Relaxed structures from a DFT study of F at the coincidence interface of W(001) with TiN(001)

They can include metastable forms and reference structures, such as a clean host or a free molecule. Learned potentials proposed many of the starting structures, and made any amorphous part.

A periodic cell (FN36Ti36W71), relaxed in r2SCAN with the first 26 atoms held:
144
Lattice="6.3378 6.3378 0 -6.3378 6.3378 0 -0.3245 -0.1591 23.2528" pbc="T T T"
N -2.118 2.062 18.87
N -2.119 6.201 18.91
Ti 0.068 2.067 19.05
Ti -2.116 4.141 18.964
Ti 2.026 4.206 18.97
Ti -4.272 6.193 19.004
Ti 0.036 6.19 19.003
Ti 2.041 8.398 19.037
Ti 0.068 10.536 18.996
N -4.201 4.13 19.093
N -0.037 4.132 19.072
Ti 4.22 6.175 19.131
N -6.37 6.317 19.1
N 2.133 6.314 19.102
N -4.193 8.297 19.132
N -0.04 8.288 19.119
Ti -2.117 8.389 19.137
N -2.12 10.441 19.359
W -0.519 0.673 21.23
W -3.765 3.986 21.232
W -0.496 3.985 21.228
W 2.596 7.008 21.234
W -3.68 7.329 21.275
W -0.574 7.338 21.261
W 2.849 3.907 21.353
W -0.785 10.265 21.368
W -0.235 0.974 1.124
W -3.398 4.135 1.114
W -0.249 4.133 1.115
W 2.916 4.138 1.146
W -3.417 7.287 1.135
W -0.228 7.287 1.132
W 2.925 7.313 1.126
W -0.226 10.476 1.151
W 1.332 2.548 2.696
W -1.831 2.552 2.674
W -4.997 5.718 2.7
W -1.831 5.713 2.678
W 1.336 5.719 2.694
W 4.507 5.726 2.716
W -1.831 8.884 2.731
W 1.345 8.887 2.7
W -0.253 0.962 4.277
W -3.42 4.133 4.272
W -0.249 4.133 4.279
W 2.919 4.133 4.284
W -3.423 7.3 4.287
W -0.251 7.304 4.279
W 2.916 7.304 4.286
W -0.252 10.471 4.288
W -1.842 2.544 5.836
W -1.842 5.723 5.836
W 1.33 2.546 5.858
W -5.017 5.717 5.871
W 1.329 5.72 5.855
W 4.488 5.714 5.886
W -1.849 8.89 5.892
W 1.321 8.887 5.871
W -0.254 0.959 7.43
W -3.428 4.133 7.421
W -0.263 4.134 7.418
W 2.895 4.133 7.438
W -0.253 7.306 7.43
W -0.271 10.469 7.434
W -3.44 7.3 7.452
W 2.898 7.305 7.454
W 1.286 2.523 9.03
W -1.835 2.556 8.967
W -1.836 5.711 8.965
W 1.288 5.741 9.027
W -5.03 5.692 9.067
W 4.465 5.719 9.078
W -1.874 8.883 9.081
W 1.306 8.913 9.069
W -0.365 1.098 10.543
W -3.106 4.134 10.521
W 2.86 4.135 10.546
W -0.361 7.163 10.542
W -0.256 10.471 10.541
W -3.481 7.157 10.572
W 2.86 7.446 10.573
F 0.607 4.133 10.662
N -0.029 1.981 12.542
N -2.168 4.133 12.514
N -0.028 6.283 12.546
Ti -2.086 2.063 12.669
Ti -0.036 4.133 12.672
N 2.18 4.131 12.653
Ti -2.086 6.205 12.674
Ti 2.061 6.176 12.729
N -4.172 6.322 12.668
N 2.165 8.283 12.669
Ti -4.279 8.426 12.728
N 0.007 10.469 12.692
Ti -4.291 4.127 12.792
Ti -6.272 6.18 12.794
N 4.261 6.208 12.825
N -2.077 8.394 12.836
Ti 0.067 8.418 12.789
Ti -2.042 10.468 12.816
Ti -0.003 2.015 14.746
Ti -2.126 4.132 14.731
N -0.001 4.133 14.727
N -2.102 2.032 14.784
N -4.218 4.133 14.82
Ti 2.138 4.133 14.843
N -2.102 6.232 14.788
N 2.113 6.239 14.833
Ti -4.18 6.277 14.793
Ti -0.005 6.25 14.757
Ti 4.212 6.288 14.79
Ti -2.126 8.317 14.798
Ti 2.156 8.325 14.786
N -4.226 8.365 14.838
N -6.329 6.254 14.855
N 0.009 8.351 14.856
N -2.105 10.47 14.889
Ti -0.002 10.468 14.859
Ti -0.018 4.12 16.846
N 0.012 2.027 16.915
Ti -4.209 4.12 16.907
N -2.111 4.133 16.878
N 2.112 4.132 16.931
N -4.223 6.25 16.916
N 0.003 6.243 16.903
N 2.105 8.358 16.924
Ti -2.103 1.983 16.965
N 4.229 6.227 16.974
Ti -6.364 6.281 16.963
Ti -2.108 6.295 16.954
Ti 2.14 6.273 16.965
Ti -0.034 8.344 16.98
Ti -4.195 8.356 16.986
N -2.11 8.376 16.986
Ti -2.109 10.461 17.014
N 0 10.47 16.951
W -2.139 2.385 22.716
W -2.137 5.563 22.72
W 1.016 5.552 22.745
W 1.01 2.394 22.76
W -5.297 5.55 22.752
W 4.194 5.59 22.838
W 1.047 8.734 22.765
W -2.14 8.703 22.901

A periodic cell (FN36Ti36W70), relaxed in r2SCAN with the first 26 atoms held:
143
Lattice="6.3378 6.3378 0 -6.3378 6.3378 0 -0.3245 -0.1591 23.2528" pbc="T T T"
N -2.118 2.062 18.87
N -2.119 6.201 18.91
Ti 0.068 2.067 19.05
Ti -2.116 4.141 18.964
Ti 2.026 4.206 18.97
Ti -4.272 6.193 19.004
Ti 0.036 6.19 19.003
Ti 2.041 8.398 19.037
Ti 0.068 10.536 18.996
N -4.201 4.13 19.093
N -0.037 4.132 19.072
Ti 4.22 6.175 19.131
N -6.37 6.317 19.1
N 2.133 6.314 19.102
N -4.193 8.297 19.132
N -0.04 8.288 19.119
Ti -2.117 8.389 19.137
N -2.12 10.441 19.359
W -0.519 0.673 21.23
W -3.765 3.986 21.232
W -0.496 3.985 21.228
W 2.596 7.008 21.234
W -3.68 7.329 21.275
W -0.574 7.338 21.261
W 2.849 3.907 21.353
W -0.785 10.265 21.368
W -0.202 1.025 1.132
W -3.363 4.186 1.126
W -0.214 4.186 1.126
W -3.384 7.338 1.147
W -0.193 7.339 1.145
W 2.961 7.366 1.134
W 2.95 4.19 1.161
W -0.19 10.529 1.158
W -1.78 2.626 2.694
W 1.382 2.62 2.712
W -4.947 5.791 2.716
W -1.78 5.785 2.696
W 1.388 5.792 2.709
W 4.557 5.801 2.729
W -1.78 8.96 2.745
W 1.397 8.962 2.714
W -0.188 1.061 4.293
W -3.355 4.232 4.3
W -0.188 4.23 4.297
W 2.982 4.233 4.309
W -3.358 7.397 4.305
W -0.185 7.403 4.307
W 2.981 7.402 4.301
W -0.187 10.572 4.301
W -1.765 2.666 5.88
W 1.411 2.665 5.884
W -4.934 5.84 5.897
W -1.764 5.841 5.863
W 1.409 5.842 5.869
W 4.572 5.839 5.902
W -1.763 9.015 5.903
W 1.407 9.016 5.89
W -0.171 1.104 7.443
W -0.164 4.259 7.445
W -0.173 10.614 7.449
W -3.33 4.282 7.468
W 2.992 4.281 7.474
W -3.329 7.45 7.476
W -0.166 7.469 7.468
W 2.986 7.45 7.471
W -1.71 5.889 9.004
W 1.397 5.883 9.031
W -1.736 2.72 9.07
W 1.417 2.71 9.088
W -4.904 5.888 9.071
W 4.576 5.901 9.075
W -1.723 9.066 9.113
W 1.399 9.071 9.104
F -0.166 5.782 10.396
W -0.164 1.244 10.541
W -0.148 10.682 10.529
W -3.103 4.386 10.563
W 2.864 4.361 10.567
W -3.24 7.415 10.587
W 2.915 7.504 10.578
N -2.196 4.106 12.542
N -0.053 1.915 12.593
N 2.118 4.096 12.598
N -2.187 8.194 12.598
Ti -0.037 8.216 12.643
N 2.117 8.185 12.591
Ti -2.091 2.037 12.678
Ti -0.036 4.117 12.659
Ti -2.09 6.144 12.738
N -4.249 6.218 12.72
Ti -4.351 8.375 12.72
Ti -2.083 10.301 12.734
Ti 1.987 10.289 12.743
N -0.046 10.383 12.655
Ti -6.365 6.129 12.812
Ti 2.042 6.133 12.762
N -0.028 6.177 12.784
N 4.222 6.166 12.815
Ti -2.158 4.083 14.734
N -0.024 4.08 14.733
N -2.137 1.975 14.78
Ti -0.033 1.97 14.757
N -4.257 4.073 14.808
Ti 2.111 4.082 14.788
Ti -4.226 6.203 14.776
N -2.137 6.184 14.793
Ti -0.019 6.195 14.841
N 2.088 6.188 14.838
Ti 4.182 6.204 14.781
N -4.254 8.312 14.821
Ti -2.154 8.28 14.753
N -0.028 8.295 14.764
Ti 2.102 8.28 14.754
N -2.137 10.406 14.845
Ti -0.04 10.396 14.816
N -6.364 6.194 14.85
N -0.003 1.996 16.912
Ti -4.233 4.09 16.909
N -2.129 4.107 16.878
Ti -0.028 4.09 16.879
N 2.101 4.106 16.917
N -4.244 6.223 16.918
N -0.012 6.224 16.928
Ti -2.134 6.273 16.941
N 2.086 8.331 16.914
N -0.021 10.438 16.931
Ti -2.122 1.962 16.96
Ti -6.381 6.249 16.955
Ti 2.136 6.248 16.962
N 4.214 6.201 16.972
Ti -4.205 8.332 16.97
N -2.127 8.348 16.952
Ti -0.053 8.325 16.965
Ti -2.126 10.426 17.012
W -2.12 2.411 22.727
W -2.119 5.591 22.73
W 1.031 2.422 22.769
W -5.276 5.581 22.759
W 1.033 5.579 22.754
W 4.213 5.614 22.841
W 1.062 8.76 22.768
W -2.122 8.728 22.909

A periodic cell (FN36Ti36W70), relaxed in r2SCAN with the first 26 atoms held:
143
Lattice="6.3378 6.3378 0 -6.3378 6.3378 0 -0.3245 -0.1591 23.2528" pbc="T T T"
N -2.118 2.062 18.87
N -2.119 6.201 18.91
Ti 0.068 2.067 19.05
Ti -2.116 4.141 18.964
Ti 2.026 4.206 18.97
Ti -4.272 6.193 19.004
Ti 0.036 6.19 19.003
Ti 2.041 8.398 19.037
Ti 0.068 10.536 18.996
N -4.201 4.13 19.093
N -0.037 4.132 19.072
Ti 4.22 6.175 19.131
N -6.37 6.317 19.1
N 2.133 6.314 19.102
N -4.193 8.297 19.132
N -0.04 8.288 19.119
Ti -2.117 8.389 19.137
N -2.12 10.441 19.359
W -0.519 0.673 21.23
W -3.765 3.986 21.232
W -0.496 3.985 21.228
W 2.596 7.008 21.234
W -3.68 7.329 21.275
W -0.574 7.338 21.261
W 2.849 3.907 21.353
W -0.785 10.265 21.368
W -0.2 0.922 1.139
W -3.364 4.081 1.126
W -0.216 4.081 1.126
W -3.381 7.233 1.143
W -0.196 7.235 1.138
W 2.957 7.262 1.137
W 2.949 4.085 1.163
W -0.19 10.422 1.159
W -1.782 2.479 2.692
W 1.382 2.473 2.71
W -4.947 5.641 2.715
W -1.783 5.638 2.698
W 1.384 5.644 2.711
W 4.556 5.649 2.731
W -1.782 8.807 2.745
W 1.393 8.811 2.715
W -0.189 0.863 4.304
W -3.357 4.032 4.299
W -0.19 4.035 4.297
W 2.98 4.033 4.31
W -3.359 7.201 4.304
W -0.189 7.204 4.295
W 2.979 7.205 4.303
W -0.188 10.369 4.301
W -1.766 2.424 5.863
W 1.407 2.422 5.871
W -4.933 5.585 5.891
W -1.767 5.599 5.879
W 1.408 5.599 5.884
W 4.572 5.588 5.899
W -1.768 8.764 5.906
W 1.402 8.761 5.897
W -0.168 4.006 7.446
W -0.174 7.159 7.444
W -0.177 10.323 7.448
W -0.169 0.795 7.467
W -3.335 3.982 7.468
W 2.99 3.985 7.474
W -3.355 7.152 7.47
W 3.005 7.152 7.476
W -1.712 2.373 9.003
W 1.396 2.379 9.033
W -4.942 5.531 9.104
W -1.741 5.543 9.069
W 4.611 5.537 9.111
W 1.411 5.554 9.09
W -1.766 8.701 9.077
W 1.43 8.714 9.071
F -0.17 2.469 10.394
W -0.178 7.02 10.543
W -0.151 10.258 10.529
W -3.106 3.874 10.563
W 2.862 3.905 10.565
W -3.429 7.094 10.579
W 3.094 7.189 10.584
N -2.195 4.159 12.541
N 2.121 4.168 12.599
N -0.052 6.35 12.597
N -4.219 6.419 12.595
N 4.152 6.41 12.593
Ti -2.085 2.12 12.733
Ti -0.033 4.15 12.664
Ti -4.351 4.319 12.742
Ti -2.091 6.229 12.683
Ti 1.988 6.225 12.722
Ti -6.376 6.386 12.655
N 2.088 8.389 12.717
Ti -2.083 10.638 12.734
N -0.045 10.557 12.655
N -0.024 2.091 12.784
N -2.115 8.436 12.826
Ti -4.294 8.471 12.761
Ti -0.018 8.472 12.808
Ti -2.157 4.181 14.734
N -0.024 4.187 14.734
Ti 4.186 6.323 14.747
N -2.136 2.079 14.79
Ti -0.02 2.071 14.836
N -4.255 4.194 14.808
Ti 2.112 4.183 14.789
N -6.363 6.311 14.765
Ti -4.234 6.326 14.765
N -2.137 6.291 14.786
Ti -0.035 6.298 14.767
N 2.086 6.295 14.816
N -4.249 8.417 14.844
Ti -2.153 8.405 14.787
Ti 2.115 8.4 14.768
N -2.136 10.536 14.846
Ti -0.04 10.544 14.816
N -0.024 8.413 14.852
N -0.002 2.048 16.942
Ti -4.233 4.151 16.909
N -2.129 4.16 16.878
Ti -0.029 4.151 16.877
N 2.103 4.162 16.918
Ti -6.382 6.301 16.946
N -4.242 6.278 16.906
Ti -2.126 6.317 16.949
N -0.013 6.274 16.9
Ti 2.129 6.296 16.949
N 4.211 6.257 16.941
N 2.085 8.385 16.927
N -0.021 10.503 16.931
Ti -2.13 2.007 16.953
Ti -4.198 8.38 16.987
N -2.124 8.403 16.983
Ti -0.05 8.377 16.972
Ti -2.125 10.495 17.015
W -2.121 2.356 22.726
W -2.119 5.536 22.729
W 1.027 2.365 22.769
W -5.282 5.524 22.754
W 1.038 5.52 22.752
W 4.212 5.564 22.848
W 1.064 8.705 22.772
W -2.123 8.678 22.905

A periodic cell (FN36Ti36W70), relaxed in r2SCAN with the first 26 atoms held:
143
Lattice="6.3378 6.3378 0 -6.3378 6.3378 0 -0.3245 -0.1591 23.2528" pbc="T T T"
N -2.118 2.062 18.87
N -2.119 6.201 18.91
Ti 0.068 2.067 19.05
Ti -2.116 4.141 18.964
Ti 2.026 4.206 18.97
Ti -4.272 6.193 19.004
Ti 0.036 6.19 19.003
Ti 2.041 8.398 19.037
Ti 0.068 10.536 18.996
N -4.201 4.13 19.093
N -0.037 4.132 19.072
Ti 4.22 6.175 19.131
N -6.37 6.317 19.1
N 2.133 6.314 19.102
N -4.193 8.297 19.132
N -0.04 8.288 19.119
Ti -2.117 8.389 19.137
N -2.12 10.441 19.359
W -0.519 0.673 21.23
W -3.765 3.986 21.232
W -0.496 3.985 21.228
W 2.596 7.008 21.234
W -3.68 7.329 21.275
W -0.574 7.338 21.261
W 2.849 3.907 21.353
W -0.785 10.265 21.368
W -0.203 0.951 1.125
W -3.368 4.113 1.115
W -0.219 4.111 1.119
W 2.948 4.115 1.15
W -3.385 7.263 1.138
W -0.197 7.266 1.13
W 2.955 7.292 1.131
W -0.194 10.453 1.156
W -1.787 2.521 2.682
W 1.377 2.514 2.699
W -4.952 5.685 2.705
W -1.787 5.681 2.685
W 1.381 5.687 2.7
W 4.553 5.691 2.719
W -1.786 8.851 2.735
W 1.388 8.855 2.703
W -0.195 0.922 4.277
W -3.364 4.091 4.276
W -0.195 4.092 4.287
W 2.976 4.088 4.284
W -3.365 7.256 4.292
W -0.194 7.261 4.279
W 2.974 7.261 4.299
W -0.194 10.429 4.299
W -1.775 2.494 5.852
W 1.398 2.494 5.854
W -4.946 5.661 5.877
W -1.771 5.666 5.852
W 1.397 5.663 5.86
W 4.558 5.668 5.877
W -1.766 8.835 5.893
W 1.401 8.826 5.872
W -0.191 0.902 7.431
W -3.355 4.066 7.431
W -0.185 4.066 7.439
W 2.989 4.081 7.424
W -3.355 7.236 7.447
W -0.16 7.241 7.427
W 2.992 7.237 7.482
W -0.183 10.41 7.467
W -1.77 2.471 9.038
W 1.383 2.49 8.995
W -1.738 5.633 8.992
W 1.413 5.608 9.004
W -4.94 5.642 9.068
W 4.591 5.651 9.07
W -1.768 8.791 9.072
W 1.433 8.851 9.054
W -0.156 1.14 10.525
W 2.904 3.925 10.51
W -3.081 4.095 10.523
W -0.279 7.108 10.51
W -0.17 10.402 10.542
W -3.411 7.142 10.552
F 1.964 6.684 10.808
N -0.061 1.988 12.522
N -2.209 4.137 12.514
N 2.133 4.176 12.526
N -0.045 6.328 12.548
Ti -2.188 2.018 12.647
Ti -0.035 4.156 12.572
Ti -2.104 6.226 12.673
N -4.204 6.338 12.65
Ti -4.302 8.432 12.695
N -0.042 10.492 12.705
Ti -4.331 4.118 12.803
Ti -6.38 6.205 12.806
Ti 2.129 6.319 12.792
N 4.174 6.278 12.796
N -2.122 8.414 12.825
Ti -0.03 8.442 12.845
N 2.068 8.374 12.834
Ti -2.096 10.532 12.815
Ti -0.025 2.038 14.714
N -2.12 2.057 14.747
Ti -2.139 4.15 14.711
N -0.025 4.15 14.678
N -4.246 4.16 14.83
Ti 2.088 4.15 14.778
N -6.358 6.275 14.843
Ti -4.209 6.301 14.775
N -2.131 6.256 14.783
Ti -0.035 6.255 14.767
N 2.083 6.263 14.835
Ti 4.192 6.29 14.848
N -4.261 8.387 14.818
Ti -2.179 8.356 14.803
N -0.031 8.373 14.876
Ti 2.116 8.374 14.861
N -2.143 10.494 14.882
Ti -0.035 10.497 14.868
N -0.001 2.039 16.904
Ti -4.223 4.139 16.918
N -2.121 4.144 16.873
Ti -0.028 4.126 16.864
N 2.096 4.142 16.913
N -4.238 6.265 16.913
N -0.015 6.25 16.902
Ti 2.124 6.283 16.933
Ti -2.113 2 16.961
N 4.216 6.242 16.982
Ti -6.376 6.294 16.952
Ti -2.124 6.301 16.951
Ti -4.211 8.366 16.984
N -2.13 8.385 16.986
Ti -0.057 8.355 16.981
N 2.089 8.374 16.957
Ti -2.132 10.47 17.026
N -0.019 10.484 16.957
W -2.123 2.372 22.721
W 1.036 5.539 22.747
W -2.121 5.552 22.724
W 1.026 2.381 22.764
W -5.282 5.539 22.751
W 4.209 5.579 22.841
W 1.064 8.721 22.764
W -2.124 8.692 22.902

A periodic cell (FN36Ti36W70), relaxed in r2SCAN with the first 26 atoms held:
143
Lattice="6.3378 6.3378 0 -6.3378 6.3378 0 -0.3245 -0.1591 23.2528" pbc="T T T"
N -2.118 2.062 18.87
N -2.119 6.201 18.91
Ti 0.068 2.067 19.05
Ti -2.116 4.141 18.964
Ti 2.026 4.206 18.97
Ti -4.272 6.193 19.004
Ti 0.036 6.19 19.003
Ti 2.041 8.398 19.037
Ti 0.068 10.536 18.996
N -4.201 4.13 19.093
N -0.037 4.132 19.072
Ti 4.22 6.175 19.131
N -6.37 6.317 19.1
N 2.133 6.314 19.102
N -4.193 8.297 19.132
N -0.04 8.288 19.119
Ti -2.117 8.389 19.137
N -2.12 10.441 19.359
W -0.519 0.673 21.23
W -3.765 3.986 21.232
W -0.496 3.985 21.228
W 2.596 7.008 21.234
W -3.68 7.329 21.275
W -0.574 7.338 21.261
W 2.849 3.907 21.353
W -0.785 10.265 21.368
W -0.212 0.929 1.144
W -3.375 4.089 1.131
W -0.227 4.09 1.131
W -3.392 7.241 1.15
W -0.207 7.244 1.146
W 2.946 7.27 1.143
W 2.939 4.093 1.166
W -0.201 10.429 1.166
W -1.797 2.489 2.692
W 1.367 2.485 2.722
W -1.797 5.65 2.706
W -4.961 5.653 2.718
W 1.37 5.657 2.712
W 4.543 5.659 2.741
W -1.798 8.818 2.749
W 1.378 8.823 2.721
W -0.207 0.878 4.309
W 2.96 4.049 4.313
W -3.376 4.052 4.304
W -0.209 4.053 4.305
W -3.384 7.218 4.313
W -0.211 7.219 4.307
W 2.964 7.218 4.311
W -0.208 10.385 4.314
W -1.774 2.447 5.859
W 1.386 2.441 5.899
W -4.959 5.614 5.901
W -1.791 5.618 5.901
W 1.381 5.604 5.881
W 4.556 5.605 5.922
W -1.796 8.78 5.919
W 1.383 8.777 5.897
W -0.19 0.844 7.505
W -3.37 4.007 7.456
W -0.181 4.006 7.471
W 2.947 4.006 7.486
W -3.41 7.187 7.504
W -0.192 7.179 7.454
W 2.978 7.165 7.474
W -0.194 10.335 7.457
W -1.773 2.393 8.956
W -1.765 5.581 9.043
W 1.417 5.62 9.038
W -4.957 5.566 9.089
W -1.81 8.716 9.073
W 1.425 8.726 9.072
W 4.62 5.528 9.154
W 0.306 1.584 10.371
W 2.832 3.837 10.475
W -3.097 3.9 10.547
W -0.187 7.066 10.538
W -0.152 10.219 10.54
F 0.583 3.757 10.612
W -3.539 7.061 10.615
W 3.193 7.141 10.607
N 0.024 2.064 12.522
N -2.182 4.158 12.538
Ti -6.392 6.31 12.481
N 2.131 4.156 12.638
N -0.036 6.336 12.564
N 4.143 6.374 12.618
N -0.032 10.53 12.646
Ti -2.099 10.581 12.644
Ti -2.065 2.128 12.663
Ti -0.018 4.174 12.667
Ti -2.07 6.209 12.681
Ti 1.997 6.218 12.72
N -4.188 6.374 12.66
Ti -4.335 4.259 12.751
N 2.073 8.401 12.765
Ti -4.221 8.468 12.799
Ti -0.023 8.458 12.823
N -2.102 8.438 12.861
Ti -0.016 2.027 14.729
Ti -2.14 4.167 14.731
N -0.011 4.157 14.733
Ti 4.197 6.308 14.721
N -2.115 2.064 14.764
N -4.245 4.179 14.812
Ti 2.137 4.178 14.811
N -6.356 6.304 14.758
Ti -4.226 6.308 14.769
N -2.129 6.277 14.792
Ti -0.025 6.277 14.763
N 2.099 6.283 14.815
Ti -2.144 8.388 14.814
Ti 2.147 8.385 14.765
N -2.13 10.528 14.842
Ti -0.047 10.553 14.803
N -4.24 8.402 14.854
N -0.013 8.402 14.861
N 0.001 2.039 16.906
Ti -4.23 4.143 16.907
N -2.122 4.15 16.873
Ti -0.024 4.139 16.86
N 2.106 4.156 16.92
N -4.24 6.27 16.904
Ti -2.118 6.308 16.948
N -0.006 6.265 16.903
Ti 2.132 6.296 16.946
N 4.22 6.254 16.93
N 2.092 8.38 16.93
N -0.018 10.5 16.928
Ti -2.112 2.002 16.952
Ti -6.38 6.298 16.965
Ti -4.208 8.372 16.966
N -2.119 8.399 16.99
Ti -0.043 8.374 16.97
Ti -2.121 10.494 17.027
W -2.127 2.36 22.726
W -2.125 5.541 22.735
W 1.024 2.369 22.773
W -5.288 5.526 22.757
W 1.031 5.527 22.752
W 1.059 8.71 22.775
W 4.205 5.566 22.853
W -2.128 8.682 22.906

A periodic cell (N36Ti36W71), relaxed in r2SCAN with the first 26 atoms held:
143
Lattice="6.3378 6.3378 0 -6.3378 6.3378 0 -0.3245 -0.1591 23.2528" pbc="T T T"
N -2.118 2.062 18.87
N -2.119 6.201 18.91
Ti 0.068 2.067 19.05
Ti -2.116 4.141 18.964
Ti 2.026 4.206 18.97
Ti -4.272 6.193 19.004
Ti 0.036 6.19 19.003
Ti 2.041 8.398 19.037
Ti 0.068 10.536 18.996
N -4.201 4.13 19.093
N -0.037 4.132 19.072
Ti 4.22 6.175 19.131
N -6.37 6.317 19.1
N 2.133 6.314 19.102
N -4.193 8.297 19.132
N -0.04 8.288 19.119
Ti -2.117 8.389 19.137
N -2.12 10.441 19.359
W -0.519 0.673 21.23
W -3.765 3.986 21.232
W -0.496 3.985 21.228
W 2.596 7.008 21.234
W -3.68 7.329 21.275
W -0.574 7.338 21.261
W 2.849 3.907 21.353
W -0.785 10.265 21.368
W -0.195 0.96 1.129
W -3.358 4.12 1.116
W -0.21 4.121 1.113
W -3.376 7.272 1.139
W -0.188 7.275 1.133
W 2.964 7.302 1.125
W 2.956 4.126 1.154
W -0.184 10.461 1.152
W -1.774 2.535 2.672
W 1.389 2.531 2.7
W -4.939 5.699 2.699
W -1.773 5.695 2.683
W 1.393 5.702 2.69
W 4.567 5.704 2.722
W -1.772 8.865 2.731
W 1.402 8.869 2.7
W -0.174 0.939 4.284
W -3.346 4.111 4.279
W -0.179 4.114 4.264
W 2.994 4.107 4.294
W -3.351 7.278 4.292
W -0.179 7.28 4.283
W 2.995 7.278 4.279
W -0.176 10.446 4.293
W -1.746 2.51 5.828
W -1.765 5.704 5.847
W 1.433 5.687 5.842
W 1.43 2.507 5.864
W -4.922 5.693 5.881
W 4.601 5.674 5.898
W -1.761 8.859 5.899
W 1.418 8.859 5.867
W -0.141 4.087 7.349
W -3.335 4.094 7.421
W -0.15 7.285 7.419
W 3.034 7.271 7.411
W -0.145 10.42 7.442
W -0.143 0.908 7.477
W 3.033 4.085 7.484
W -3.368 7.295 7.508
W -1.77 2.441 8.947
W -1.73 5.68 8.967
W 1.547 5.781 8.958
W 4.673 5.616 9.113
W -4.895 5.659 9.068
W -1.731 8.809 9.081
W 1.461 8.837 9.062
W 0.091 3.97 9.944
W 0.314 1.499 10.522
W 2.572 3.622 10.517
W -3.021 4.06 10.528
W -0.147 7.029 10.531
W -0.069 10.338 10.521
W -3.432 7.212 10.642
W 3.161 7.216 10.568
N -0.023 1.978 12.601
N -2.212 4.15 12.584
Ti -0.02 4.125 12.567
N 2.118 4.113 12.621
N -0.057 6.311 12.607
N 4.114 6.314 12.641
Ti -2.111 2.09 12.687
Ti -6.461 6.222 12.716
Ti -2.101 6.204 12.74
Ti 2.005 6.201 12.728
N -4.21 6.325 12.691
Ti -2.135 10.531 12.711
N -0.057 10.488 12.653
Ti -4.336 4.188 12.772
Ti -4.288 8.404 12.848
N -2.147 8.379 12.82
Ti -0.046 8.429 12.797
N 2.066 8.361 12.768
N -2.141 2.037 14.775
Ti -0.036 2.024 14.758
Ti -2.145 4.14 14.751
N -0.03 4.142 14.75
Ti 2.093 4.144 14.81
N -4.256 4.152 14.822
N -6.38 6.268 14.807
Ti -4.245 6.276 14.8
N -2.144 6.254 14.806
Ti -0.028 6.254 14.782
N 2.078 6.256 14.815
Ti 4.166 6.278 14.766
Ti -2.161 8.36 14.817
Ti 2.111 8.358 14.788
N -2.153 10.492 14.835
Ti -0.054 10.499 14.819
N -4.258 8.373 14.887
N -0.034 8.369 14.856
N -0.009 2.029 16.919
Ti -4.236 4.128 16.915
N -2.129 4.138 16.884
Ti -0.031 4.126 16.913
N 2.096 4.143 16.923
N 4.206 6.239 16.947
N -4.248 6.253 16.921
Ti -2.122 6.295 16.946
N -0.014 6.253 16.908
Ti 2.119 6.278 16.946
N 2.083 8.366 16.936
N -0.026 10.481 16.94
Ti -2.119 1.995 16.955
Ti -6.392 6.282 16.951
Ti -4.218 8.363 16.97
N -2.128 8.385 16.99
Ti -0.054 8.358 16.981
Ti -2.131 10.473 17.02
W -2.119 2.375 22.718
W -5.278 5.544 22.748
W 1.04 5.545 22.744
W -2.117 5.558 22.725
W 1.032 2.387 22.762
W 4.214 5.582 22.842
W 1.066 8.727 22.763
W -2.121 8.696 22.899
